Relaxed structures from a DFT study of S substituting for Al at the Σ5 (310)[001] symmetric tilt grain boundary in CsCl-type RuAl

They can include metastable forms and reference structures, such as a clean host or a free molecule. Learned potentials proposed many of the starting structures, and made any amorphous part.

A periodic cell (Al77Ru78S), relaxed in r2SCAN with the first 24 atoms held:
156
Lattice="8.9491 0 0 0 9.4332 0 0 0 25.0331" pbc="T T T"
Ru 1.492 8.683 0.612
Ru 4.475 8.683 0.612
Ru 7.458 8.683 0.612
Al 0 4.099 0.861
Al 2.983 4.099 0.861
Al 5.966 4.099 0.861
Ru 1.492 5.923 1.692
Ru 4.475 5.923 1.692
Ru 7.458 5.923 1.692
Al 0 0.98 1.961
Al 2.983 0.98 1.961
Al 5.966 0.98 1.961
Al 0 8.631 23.527
Al 2.983 8.631 23.527
Al 5.966 8.631 23.527
Ru 1.492 3.82 23.87
Ru 4.475 3.82 23.87
Ru 7.458 3.82 23.87
Al 0 1.786 24.472
Al 2.983 1.786 24.472
Al 5.966 1.786 24.472
Ru 0 6.539 24.729
Ru 2.983 6.539 24.729
Ru 5.966 6.539 24.729
Ru 1.492 2.958 2.54
Ru 4.475 2.959 2.541
Ru 7.458 2.958 2.54
Al 0 7.751 2.63
Al 2.983 7.751 2.63
Al 5.966 7.751 2.63
Al 0.001 4.807 3.62
Al 2.983 4.807 3.621
Al 5.966 4.807 3.621
Ru 1.491 0.102 3.685
Ru 4.475 0.102 3.684
Ru 7.458 0.102 3.685
Al 0.001 2.031 4.535
Al 2.984 2.03 4.535
Al 5.966 2.031 4.535
Ru 1.492 6.716 4.483
Ru 4.475 6.716 4.483
Ru 7.457 6.716 4.483
Ru 1.493 3.871 5.486
Ru 4.475 3.871 5.487
Ru 7.458 3.871 5.486
Al 0.001 8.549 5.546
Al 2.985 8.55 5.545
Al 5.965 8.55 5.545
Ru 1.493 1.039 6.425
Ru 4.476 1.039 6.426
Ru 7.459 1.039 6.425
Al 0.001 5.794 6.363
Al 2.987 5.793 6.364
Al 5.964 5.792 6.364
Al 0.002 2.885 7.385
Al 2.987 2.886 7.387
Al 5.966 2.886 7.387
Ru 1.496 7.62 7.404
Ru 4.476 7.619 7.409
Ru 7.456 7.62 7.404
Ru 1.498 4.821 8.228
Ru 4.477 4.822 8.244
Ru 7.456 4.821 8.228
Al 0.002 0.11 8.293
Al 2.986 0.11 8.296
Al 5.967 0.11 8.296
Ru 1.499 1.984 9.349
Ru 4.477 1.977 9.343
Ru 7.455 1.984 9.349
Al 0.002 6.61 9.277
Al 2.988 6.601 9.299
Al 5.964 6.601 9.299
Al 0.002 3.946 9.99
Al 2.987 3.946 10.013
Al 5.967 3.946 10.013
Ru 1.501 8.474 10.172
Ru 4.477 8.467 10.183
Ru 7.453 8.474 10.172
Al 0.003 0.783 10.984
Al 2.991 0.797 11.005
Al 5.963 0.797 11.005
Ru 1.482 5.615 11.313
Ru 7.47 5.616 11.312
Ru 4.476 5.6 11.393
Al 0.003 7.638 11.94
Al 2.978 7.634 11.964
Al 5.976 7.634 11.964
Ru 2.865 2.897 12.202
Ru 6.083 2.896 12.202
Ru 8.948 2.874 12.169
Ru 1.501 0.662 13.058
Ru 4.477 0.73 13.103
Ru 7.453 0.662 13.057
Al 0.001 5.234 13.364
Al 2.895 5.257 13.371
Al 6.057 5.256 13.371
Ru 4.475 3.496 14.157
Ru 1.415 3.32 14.305
Ru 7.534 3.32 14.305
Al 0.001 8.409 14.419
Al 2.981 8.44 14.463
Al 5.97 8.44 14.463
Ru 4.476 6.443 14.987
Ru 1.482 6.458 15.049
Ru 7.469 6.458 15.049
Al 3.087 1.659 15.143
Al 5.863 1.659 15.144
S 0.001 1.799 15.554
Al 2.984 4.593 16.119
Al 5.966 4.593 16.119
Ru 1.441 9.421 16.121
Ru 7.51 9.421 16.12
Al 0.001 4.693 16.172
Ru 4.475 9.287 16.198
Ru 1.467 2.702 17.041
Ru 4.476 2.715 17.032
Ru 7.484 2.702 17.04
Al 2.972 7.393 17.037
Al 5.979 7.393 17.037
Al 0.001 7.428 17.054
Ru 1.502 5.555 18
Ru 4.475 5.562 17.976
Ru 7.45 5.555 17.999
Al 2.983 0.866 18.058
Al 5.968 0.866 18.058
Al 0.001 0.828 18.179
Al 0 3.653 18.925
Al 3.007 3.658 18.921
Al 5.943 3.658 18.922
Ru 1.503 8.382 18.936
Ru 4.475 8.385 18.941
Ru 7.447 8.382 18.936
Ru 1.507 1.815 19.94
Ru 4.475 1.799 19.925
Ru 7.444 1.815 19.94
Al 0 6.537 19.898
Al 2.994 6.534 19.903
Al 5.956 6.533 19.902
Ru 1.493 4.613 20.771
Ru 4.475 4.615 20.779
Ru 7.457 4.612 20.771
Al 0 9.318 20.819
Al 2.987 9.314 20.817
Al 5.963 9.314 20.817
Al 0.001 2.828 21.82
Al 2.989 2.827 21.823
Al 5.961 2.827 21.823
Ru 4.475 7.448 21.871
Ru 1.492 7.454 21.858
Ru 7.458 7.455 21.858
Al 0 5.495 22.533
Al 2.978 5.494 22.537
Al 5.971 5.494 22.537
Ru 1.492 0.953 22.702
Ru 4.475 0.952 22.702
Ru 7.457 0.953 22.702

A slab (Al77Ru78S, net moment 4.2 μB), relaxed in r2SCAN with the first 24 atoms held:
156
Lattice="8.9491 0 0 0 9.4332 0 0 0 37.64" pbc="T T F"
Al 0.002 8.624 17.707
Al 2.985 8.624 17.707
Al 5.968 8.624 17.707
Ru 1.493 3.805 18.046
Ru 4.476 3.805 18.046
Ru 7.459 3.805 18.046
Al 0.002 1.776 18.647
Al 2.985 1.776 18.647
Al 5.968 1.776 18.647
Ru 0.002 6.536 18.913
Ru 2.985 6.536 18.913
Ru 5.968 6.536 18.913
Ru 1.493 8.679 19.827
Ru 4.476 8.679 19.827
Ru 7.459 8.679 19.827
Al 0.002 4.094 20.071
Al 2.985 4.094 20.071
Al 5.968 4.094 20.071
Ru 1.493 5.921 20.908
Ru 4.476 5.921 20.908
Ru 7.459 5.921 20.908
Al 0.002 0.979 21.171
Al 2.985 0.979 21.171
Al 5.968 0.979 21.171
Ru 0.004 2.754 6.496
Ru 2.987 2.754 6.496
Ru 5.97 2.754 6.496
Ru 1.496 0.965 7.484
Ru 4.479 0.965 7.484
Ru 7.462 0.965 7.484
Al 0.003 5.383 7.597
Al 2.986 5.383 7.597
Al 5.969 5.383 7.597
Ru 1.494 3.552 8.397
Ru 4.477 3.552 8.397
Ru 7.46 3.552 8.397
Al 0.003 8.408 8.424
Al 2.986 8.408 8.424
Al 5.969 8.408 8.424
Ru 1.495 6.485 9.228
Ru 4.478 6.485 9.228
Ru 7.461 6.485 9.228
Al 0.003 1.701 9.443
Al 2.986 1.701 9.443
Al 5.969 1.701 9.443
Al 0.003 4.644 10.338
Al 2.986 4.644 10.338
Al 5.969 4.644 10.338
Ru 1.495 9.275 10.314
Ru 4.478 9.275 10.314
Ru 7.461 9.275 10.314
Ru 1.494 2.732 11.223
Ru 4.477 2.732 11.223
Ru 7.46 2.732 11.223
Al 0.003 7.4 11.211
Al 2.986 7.4 11.211
Al 5.969 7.4 11.211
Al 0.003 0.842 12.195
Al 2.986 0.842 12.195
Al 5.969 0.842 12.195
Ru 1.494 5.556 12.201
Ru 4.477 5.556 12.201
Ru 7.46 5.556 12.201
Al 0.002 3.637 13.101
Al 2.985 3.637 13.101
Al 5.968 3.637 13.101
Ru 1.494 8.379 13.116
Ru 4.477 8.379 13.116
Ru 7.46 8.379 13.116
Ru 1.493 1.782 14.085
Ru 4.476 1.782 14.086
Ru 7.46 1.782 14.085
Al 0.002 6.535 14.093
Al 2.985 6.535 14.093
Al 5.968 6.535 14.093
Ru 1.493 4.601 14.955
Ru 4.476 4.601 14.955
Ru 7.459 4.601 14.955
Al 0.002 9.305 14.993
Al 2.985 9.305 14.993
Al 5.968 9.305 14.993
Al 0.002 2.809 15.983
Al 2.985 2.809 15.983
Al 5.968 2.809 15.983
Ru 1.493 7.439 16.049
Ru 4.476 7.439 16.049
Ru 7.459 7.439 16.049
Al 0.002 5.479 16.721
Al 2.985 5.479 16.721
Al 5.968 5.479 16.721
Ru 1.494 0.942 16.872
Ru 4.476 0.942 16.872
Ru 7.46 0.942 16.872
Ru 1.493 2.96 21.757
Ru 4.476 2.959 21.757
Ru 7.46 2.96 21.757
Al 0.002 7.742 21.861
Al 2.984 7.743 21.86
Al 5.968 7.743 21.86
Al 0.002 4.819 22.833
Al 2.983 4.819 22.83
Al 5.969 4.818 22.83
Ru 1.493 0.103 22.895
Ru 4.476 0.104 22.893
Ru 7.459 0.103 22.895
Al 0.002 2.026 23.749
Ru 1.494 6.715 23.726
Ru 4.476 6.713 23.72
Ru 7.459 6.715 23.726
Al 2.985 2.023 23.753
Al 5.969 2.023 23.753
Ru 1.496 3.869 24.691
Ru 4.477 3.87 24.689
Ru 7.457 3.869 24.691
Al 2.99 8.562 24.75
Al 5.963 8.562 24.749
Al 0.002 8.561 24.751
Al 0.002 5.777 25.61
Al 2.987 5.775 25.611
Al 5.967 5.775 25.611
Ru 1.491 1.04 25.651
Ru 4.477 1.04 25.652
Ru 7.464 1.04 25.651
Al 0.003 2.917 26.581
Al 2.998 2.914 26.589
Al 5.956 2.913 26.589
Ru 1.5 7.648 26.612
Ru 4.477 7.633 26.611
Ru 7.454 7.649 26.613
Al 2.977 0.094 27.534
Al 5.978 0.095 27.534
Ru 1.498 4.801 27.472
Ru 4.478 4.809 27.476
Ru 7.457 4.8 27.471
Al 0.004 0.08 27.553
Al 0.002 6.651 28.386
Ru 1.497 1.997 28.52
Ru 7.459 1.997 28.52
Al 2.975 6.657 28.459
Al 5.98 6.657 28.459
Ru 4.478 2.008 28.575
Al 0.003 3.897 29.344
Al 2.969 3.882 29.358
Al 5.986 3.882 29.358
Ru 4.478 8.567 29.433
Ru 1.432 8.535 29.609
Ru 7.523 8.535 29.609
Al 2.965 0.931 30.171
Al 5.99 0.931 30.171
Al 0.003 1.044 30.166
Ru 4.478 5.662 30.327
Ru 1.458 5.751 30.311
Ru 7.499 5.751 30.313
S 0.003 7.338 31.147
Al 3.083 7.465 31.122
Al 5.872 7.466 31.123

A slab (Al77Ru78S, net moment 4.2 μB), relaxed in r2SCAN with the first 24 atoms held:
156
Lattice="8.9491 0 0 0 9.4332 0 0 0 37.64" pbc="T T F"
Al 0.002 8.624 17.707
Al 2.985 8.624 17.707
Al 5.968 8.624 17.707
Ru 1.493 3.805 18.046
Ru 4.476 3.805 18.046
Ru 7.459 3.805 18.046
Al 0.002 1.776 18.647
Al 2.985 1.776 18.647
Al 5.968 1.776 18.647
Ru 0.002 6.536 18.913
Ru 2.985 6.536 18.913
Ru 5.968 6.536 18.913
Ru 1.493 8.679 19.827
Ru 4.476 8.679 19.827
Ru 7.459 8.679 19.827
Al 0.002 4.094 20.071
Al 2.985 4.094 20.071
Al 5.968 4.094 20.071
Ru 1.493 5.921 20.908
Ru 4.476 5.921 20.908
Ru 7.459 5.921 20.908
Al 0.002 0.979 21.171
Al 2.985 0.979 21.171
Al 5.968 0.979 21.171
Ru 0.004 2.754 6.495
Ru 2.987 2.753 6.495
Ru 5.97 2.754 6.496
Ru 1.495 0.965 7.484
Ru 4.479 0.965 7.484
Ru 7.462 0.965 7.484
Al 0.003 5.383 7.597
Al 2.985 5.383 7.596
Al 5.968 5.384 7.597
Ru 1.494 3.552 8.397
Ru 4.477 3.552 8.397
Ru 7.46 3.552 8.397
Al 0.003 8.408 8.424
Al 2.986 8.408 8.424
Al 5.969 8.408 8.424
Ru 1.495 6.486 9.228
Ru 4.478 6.486 9.228
Ru 7.461 6.486 9.229
Al 0.003 1.701 9.443
Al 2.986 1.701 9.443
Al 5.969 1.701 9.443
Al 0.003 4.644 10.338
Al 2.985 4.644 10.338
Al 5.968 4.644 10.338
Ru 1.494 9.275 10.315
Ru 4.478 9.275 10.314
Ru 7.46 9.275 10.314
Ru 1.494 2.733 11.223
Ru 4.477 2.733 11.223
Ru 7.46 2.733 11.223
Al 0.002 7.4 11.211
Al 2.986 7.4 11.211
Al 5.969 7.4 11.211
Al 0.002 0.842 12.195
Al 2.986 0.842 12.195
Al 5.968 0.842 12.195
Ru 1.494 5.556 12.201
Ru 4.477 5.556 12.201
Ru 7.46 5.556 12.201
Al 0.002 3.637 13.101
Al 2.985 3.637 13.101
Al 5.968 3.637 13.101
Ru 1.494 8.379 13.116
Ru 4.477 8.379 13.116
Ru 7.46 8.379 13.116
Ru 1.493 1.782 14.085
Ru 4.476 1.782 14.085
Ru 7.459 1.782 14.085
Al 0.002 6.535 14.093
Al 2.985 6.535 14.093
Al 5.968 6.535 14.093
Ru 1.493 4.601 14.955
Ru 4.476 4.601 14.955
Ru 7.459 4.601 14.955
Al 0.002 9.305 14.993
Al 2.985 9.305 14.993
Al 5.968 9.305 14.993
Al 0.002 2.809 15.983
Al 2.985 2.809 15.983
Al 5.968 2.809 15.983
Ru 1.493 7.439 16.049
Ru 4.476 7.44 16.048
Ru 7.459 7.439 16.048
Al 0.002 5.479 16.721
Al 2.985 5.479 16.721
Al 5.968 5.479 16.721
Ru 1.494 0.942 16.872
Ru 4.476 0.942 16.872
Ru 7.46 0.942 16.872
Ru 1.493 2.959 21.754
Ru 4.476 2.96 21.756
Ru 7.46 2.959 21.754
Al 0.002 7.743 21.863
Al 2.983 7.744 21.86
Al 5.97 7.743 21.86
Al 0.002 4.818 22.828
Al 2.983 4.816 22.831
Al 5.969 4.816 22.831
Ru 1.493 0.106 22.897
Ru 4.476 0.102 22.893
Ru 7.459 0.105 22.896
Al 0.002 2.025 23.749
Al 2.987 2.025 23.749
Al 5.966 2.025 23.749
Ru 1.493 6.713 23.724
Ru 4.476 6.713 23.718
Ru 7.459 6.713 23.724
Ru 1.491 3.868 24.689
Ru 4.477 3.869 24.691
Ru 7.462 3.868 24.689
Al 0.002 8.559 24.751
Al 2.983 8.56 24.75
Al 5.97 8.56 24.751
Ru 4.477 1.039 25.65
Al 0.002 5.777 25.611
Al 2.989 5.776 25.608
Al 5.965 5.777 25.608
Ru 1.495 1.048 25.654
Ru 7.459 1.047 25.654
Al 0.003 2.907 26.6
Al 2.977 2.913 26.583
Al 5.977 2.913 26.582
Ru 1.496 7.634 26.616
Ru 4.476 7.642 26.604
Ru 7.458 7.635 26.616
Al 0.003 0.073 27.478
Al 2.971 0.09 27.533
Al 5.984 0.09 27.534
Ru 1.497 4.797 27.462
Ru 4.478 4.8 27.469
Ru 7.457 4.796 27.462
Al 5.974 6.654 28.45
Ru 4.477 2.005 28.505
Al 0.002 6.666 28.462
Al 2.981 6.653 28.45
Ru 1.446 1.978 28.632
Ru 7.509 1.978 28.632
Al 2.992 3.88 29.334
Al 5.962 3.879 29.336
Al 0.003 3.963 29.328
Ru 4.477 8.538 29.457
Ru 1.438 8.634 29.544
Ru 7.517 8.636 29.545
Al 3.067 0.946 30.174
Al 5.886 0.946 30.175
S 0.004 0.96 30.169
Ru 1.524 5.682 30.312
Ru 4.479 5.694 30.338
Ru 7.43 5.681 30.312
Al 2.974 7.471 31.131
Al 5.982 7.473 31.13
Al 0.002 7.348 31.181

A slab (Al77Ru78S, net moment 4 μB), relaxed in r2SCAN with the first 24 atoms held:
156
Lattice="8.9491 0 0 0 9.4332 0 0 0 37.64" pbc="T T F"
Al 0.002 8.624 17.707
Al 2.985 8.624 17.707
Al 5.968 8.624 17.707
Ru 1.493 3.805 18.046
Ru 4.476 3.805 18.046
Ru 7.459 3.805 18.046
Al 0.002 1.776 18.647
Al 2.985 1.776 18.647
Al 5.968 1.776 18.647
Ru 0.002 6.536 18.913
Ru 2.985 6.536 18.913
Ru 5.968 6.536 18.913
Ru 1.493 8.679 19.827
Ru 4.476 8.679 19.827
Ru 7.459 8.679 19.827
Al 0.002 4.094 20.071
Al 2.985 4.094 20.071
Al 5.968 4.094 20.071
Ru 1.493 5.921 20.908
Ru 4.476 5.921 20.908
Ru 7.459 5.921 20.908
Al 0.002 0.979 21.171
Al 2.985 0.979 21.171
Al 5.968 0.979 21.171
Ru 0.003 2.698 6.435
Ru 3.036 2.793 6.502
Ru 5.918 2.793 6.502
Ru 1.522 1.014 7.492
Ru 4.477 0.975 7.514
Ru 7.434 1.013 7.492
S 0.002 5.379 7.649
Al 3.065 5.355 7.572
Al 5.888 5.355 7.571
Ru 1.427 3.614 8.364
Ru 7.525 3.615 8.364
Al 2.975 8.401 8.414
Al 5.978 8.401 8.414
Al 0.003 8.492 8.43
Ru 4.477 3.531 8.46
Ru 1.443 6.449 9.141
Ru 7.51 6.45 9.139
Ru 4.477 6.487 9.245
Al 0.002 1.709 9.446
Al 2.978 1.7 9.458
Al 5.976 1.699 9.457
Al 2.973 4.648 10.342
Al 5.981 4.648 10.341
Ru 1.498 9.261 10.311
Ru 4.477 9.264 10.306
Ru 7.456 9.261 10.311
Al 0.002 4.61 10.406
Ru 1.5 2.724 11.224
Ru 4.477 2.733 11.235
Ru 7.453 2.724 11.224
Al 0.002 7.395 11.197
Al 2.983 7.401 11.214
Al 5.97 7.401 11.214
Al 0.002 0.838 12.19
Al 2.988 0.832 12.196
Al 5.965 0.832 12.195
Ru 1.494 5.563 12.199
Ru 4.476 5.556 12.197
Ru 7.459 5.563 12.199
Al 0.002 3.635 13.102
Al 2.983 3.639 13.103
Al 5.97 3.64 13.103
Ru 1.49 8.374 13.116
Ru 4.476 8.377 13.12
Ru 7.463 8.374 13.116
Ru 1.494 1.78 14.082
Ru 4.476 1.78 14.088
Ru 7.459 1.78 14.081
Al 0.002 6.534 14.098
Al 2.987 6.534 14.095
Al 5.966 6.534 14.095
Ru 1.493 4.602 14.955
Ru 4.476 4.599 14.956
Ru 7.459 4.603 14.955
Al 0.002 9.306 14.994
Al 2.982 9.303 14.992
Al 5.971 9.304 14.993
Al 0.002 2.807 15.98
Al 2.982 2.808 15.983
Al 5.971 2.808 15.983
Ru 4.476 7.44 16.05
Ru 1.494 7.439 16.05
Ru 7.459 7.439 16.05
Al 0.002 5.478 16.721
Al 2.985 5.478 16.721
Al 5.968 5.478 16.721
Ru 1.494 0.942 16.872
Ru 4.476 0.942 16.872
Ru 7.46 0.942 16.872
Ru 1.493 2.96 21.758
Ru 4.476 2.959 21.757
Ru 7.46 2.96 21.758
Al 0.001 7.744 21.859
Al 2.985 7.744 21.859
Al 5.968 7.744 21.859
Al 0.002 4.818 22.831
Al 2.985 4.818 22.831
Al 5.968 4.818 22.831
Ru 1.493 0.104 22.896
Ru 4.476 0.104 22.896
Ru 7.459 0.104 22.896
Ru 1.493 6.716 23.721
Ru 4.476 6.716 23.721
Ru 7.459 6.716 23.721
Al 0.002 2.025 23.753
Al 2.985 2.025 23.753
Al 5.968 2.025 23.753
Ru 1.494 3.871 24.693
Ru 4.477 3.871 24.692
Ru 7.46 3.871 24.693
Al 0.002 8.561 24.753
Al 2.985 8.561 24.753
Al 5.968 8.561 24.753
Al 0.003 5.782 25.607
Al 2.986 5.782 25.607
Al 5.969 5.782 25.607
Ru 1.494 1.042 25.653
Ru 4.477 1.042 25.653
Ru 7.46 1.042 25.653
Al 0.003 2.914 26.589
Al 2.986 2.914 26.589
Al 5.969 2.914 26.589
Ru 1.494 7.639 26.611
Ru 4.477 7.639 26.611
Ru 7.46 7.639 26.611
Al 0.004 0.091 27.541
Al 2.987 0.091 27.541
Al 5.97 0.091 27.541
Ru 1.495 4.809 27.464
Ru 4.478 4.809 27.464
Ru 7.461 4.809 27.464
Ru 1.496 2.013 28.548
Ru 4.479 2.013 28.548
Ru 7.462 2.013 28.548
Al 0.003 6.653 28.464
Al 2.986 6.653 28.464
Al 5.969 6.653 28.464
Al 0.004 3.894 29.334
Al 2.986 3.894 29.334
Al 5.97 3.894 29.334
Ru 1.495 8.554 29.495
Ru 4.478 8.554 29.495
Ru 7.462 8.554 29.495
Al 0.003 0.944 30.169
Al 2.986 0.944 30.169
Al 5.969 0.944 30.169
Ru 1.496 5.667 30.341
Ru 4.479 5.667 30.341
Ru 7.462 5.667 30.341
Al 0.003 7.441 31.14
Al 2.986 7.441 31.14
Al 5.969 7.441 31.14

A slab (Al77Ru78S, net moment 1.6 μB), relaxed in r2SCAN with the first 24 atoms held:
156
Lattice="8.9491 0 0 0 9.4332 0 0 0 37.64" pbc="T T F"
Al 0.002 8.624 17.707
Al 2.985 8.624 17.707
Al 5.968 8.624 17.707
Ru 1.493 3.805 18.046
Ru 4.476 3.805 18.046
Ru 7.459 3.805 18.046
Al 0.002 1.776 18.647
Al 2.985 1.776 18.647
Al 5.968 1.776 18.647
Ru 0.002 6.536 18.913
Ru 2.985 6.536 18.913
Ru 5.968 6.536 18.913
Ru 1.493 8.679 19.827
Ru 4.476 8.679 19.827
Ru 7.459 8.679 19.827
Al 0.002 4.094 20.071
Al 2.985 4.094 20.071
Al 5.968 4.094 20.071
Ru 1.493 5.921 20.908
Ru 4.476 5.921 20.908
Ru 7.459 5.921 20.908
Al 0.002 0.979 21.171
Al 2.985 0.979 21.171
Al 5.968 0.979 21.171
Ru 0.004 2.744 6.478
Ru 3.014 2.725 6.491
Ru 5.941 2.725 6.491
Ru 4.478 0.941 7.481
Ru 1.49 0.95 7.491
Ru 7.466 0.95 7.491
Al 0.002 5.388 7.609
Al 2.978 5.395 7.607
Al 5.976 5.395 7.608
Ru 1.494 3.553 8.384
Ru 4.477 3.56 8.379
Ru 7.46 3.553 8.384
Al 0.003 8.407 8.428
Al 2.979 8.403 8.437
Al 5.975 8.403 8.437
Ru 1.492 6.488 9.236
Ru 4.477 6.486 9.233
Ru 7.463 6.488 9.236
Al 0.003 1.702 9.437
Al 2.983 1.7 9.435
Al 5.971 1.7 9.435
Al 0.002 4.638 10.334
Al 2.983 4.641 10.336
Al 5.971 4.641 10.336
Ru 1.493 9.276 10.321
Ru 4.477 9.276 10.316
Ru 7.462 9.277 10.321
Ru 1.494 2.732 11.219
Ru 4.477 2.733 11.215
Ru 7.459 2.732 11.219
Al 0.002 7.401 11.218
Al 2.985 7.401 11.216
Al 5.969 7.401 11.216
Al 0.002 0.844 12.197
Al 2.986 0.844 12.194
Al 5.967 0.844 12.194
Ru 1.493 5.554 12.2
Ru 4.476 5.555 12.198
Ru 7.46 5.554 12.2
Al 0.002 3.636 13.098
Al 2.986 3.637 13.097
Al 5.967 3.637 13.097
Ru 1.494 8.38 13.118
Ru 4.476 8.38 13.118
Ru 7.459 8.38 13.118
Ru 1.494 1.783 14.085
Ru 4.476 1.783 14.085
Ru 7.458 1.783 14.085
Al 0.002 6.535 14.093
Al 2.985 6.535 14.092
Al 5.967 6.535 14.092
Ru 1.493 4.601 14.954
Ru 4.476 4.601 14.954
Ru 7.459 4.601 14.954
Al 0.002 9.306 14.994
Al 2.985 9.306 14.994
Al 5.968 9.306 14.994
Al 0.002 2.809 15.983
Al 2.985 2.809 15.983
Al 5.968 2.809 15.983
Ru 1.493 7.439 16.049
Ru 4.476 7.439 16.049
Ru 7.459 7.439 16.049
Al 0.001 5.479 16.72
Al 2.985 5.479 16.72
Al 5.968 5.479 16.72
Ru 1.493 0.942 16.872
Ru 4.476 0.942 16.872
Ru 7.46 0.942 16.872
Ru 1.493 2.96 21.757
Ru 4.476 2.959 21.757
Ru 7.46 2.96 21.757
Al 0.002 7.742 21.861
Al 2.984 7.743 21.86
Al 5.968 7.743 21.86
Al 0.002 4.819 22.833
Al 2.983 4.819 22.829
Al 5.969 4.818 22.83
Ru 1.493 0.103 22.895
Ru 4.476 0.104 22.893
Ru 7.459 0.103 22.895
Al 0.002 2.026 23.749
Ru 1.494 6.715 23.726
Ru 4.476 6.713 23.719
Ru 7.459 6.715 23.725
Al 2.985 2.023 23.753
Al 5.969 2.023 23.753
Ru 1.496 3.869 24.691
Ru 4.477 3.87 24.689
Ru 7.457 3.869 24.691
Al 2.99 8.562 24.749
Al 5.963 8.562 24.749
Al 0.002 8.561 24.751
Al 0.003 5.777 25.61
Al 2.988 5.775 25.61
Al 5.967 5.775 25.61
Ru 1.491 1.04 25.65
Ru 4.477 1.04 25.652
Ru 7.464 1.04 25.65
Al 0.004 2.917 26.58
Al 2.998 2.913 26.589
Al 5.956 2.913 26.589
Ru 1.5 7.648 26.612
Ru 4.477 7.633 26.61
Ru 7.454 7.649 26.613
Al 2.978 0.094 27.534
Al 5.978 0.095 27.534
Ru 1.498 4.801 27.471
Ru 4.478 4.808 27.475
Ru 7.457 4.799 27.471
Al 0.004 0.081 27.553
Al 0.002 6.651 28.386
Ru 1.497 1.997 28.52
Ru 7.459 1.996 28.52
Al 2.976 6.657 28.459
Al 5.98 6.656 28.459
Ru 4.478 2.008 28.574
Al 0.003 3.897 29.343
Al 2.969 3.882 29.358
Al 5.987 3.881 29.358
Ru 4.478 8.567 29.433
Ru 1.433 8.534 29.607
Ru 7.523 8.535 29.607
Al 2.965 0.931 30.17
Al 5.991 0.931 30.171
Al 0.003 1.044 30.166
Ru 4.479 5.661 30.326
Ru 1.458 5.751 30.311
Ru 7.499 5.751 30.313
S 0.003 7.338 31.145
Al 3.083 7.465 31.122
Al 5.872 7.466 31.123
